Computed properties of Sn5S6 (R-3m)

Sn5S6 was derived from Sn5Te6 (R-3m; itself a constructed crystal) by replacing Te by S.

How was it computed?
VASP relaxed the cell in r2SCAN+rVV10, with PBE PAW potentials (S, Sn_d), a 450 eV cutoff, Gaussian smearing of 0.1 eV. A copy was also relaxed with rev-vdW-DF2 (VASP).

Computing times, on virtual CPUs of a shared Intel Xeon server
Method | k-points | One run
r2SCAN+rVV10 (VASP) | 8×8×8 | 2.6 min on 16 CPUs
rev-vdW-DF2 (VASP) | 8×8×8 | 2.6 min on 8 CPUs
SCAN+rVV10 (VASP) | 8×8×8 | 4.7 min on 8 CPUs
One run is the wall time to compute the 11-atom cell from scratch, at fixed geometry with those k-points, plus any analysis of its bands, orbitals and charges, which differs between methods.

The formation energy's elemental references include the S8 molecule. The density of states is a broadened average over interpolated bands, and can be 20% or more from the value at the Fermi level itself.

Where are the atoms?
{"space_group": "R-3m (No. 166, hexagonal axes)", "abc_angstrom": [3.954, 3.954, 57.941], "angles": [90, 90, 120], "sites": [["Sn", "3a", 0, 0, 0], ["Sn", "6c", 0, 0, 0.274], ["Sn", "6c", 0, 0, 0.4539], ["S", "6c", 0, 0, 0.0847], ["S", "6c", 0, 0, 0.19], ["S", "6c", 0, 0, 0.3612]]}

What does the calculation predict?
Method | Formation energy (eV/atom) | Volume per atom (Å³) | Density of states within 0.4 eV of E_F (states/eV per atom)
r2SCAN+rVV10 | −0.465 | 23.77 | 0.38
rev-vdW-DF2 | −0.516 | 24.00 | 0.42

It has no band gap in r2SCAN+rVV10, and the states at the Fermi level are mainly S p and Sn s. Local-orbital vdW-DF-cx in the program SIESTA disagrees on the formation energy, giving −0.671 eV/atom.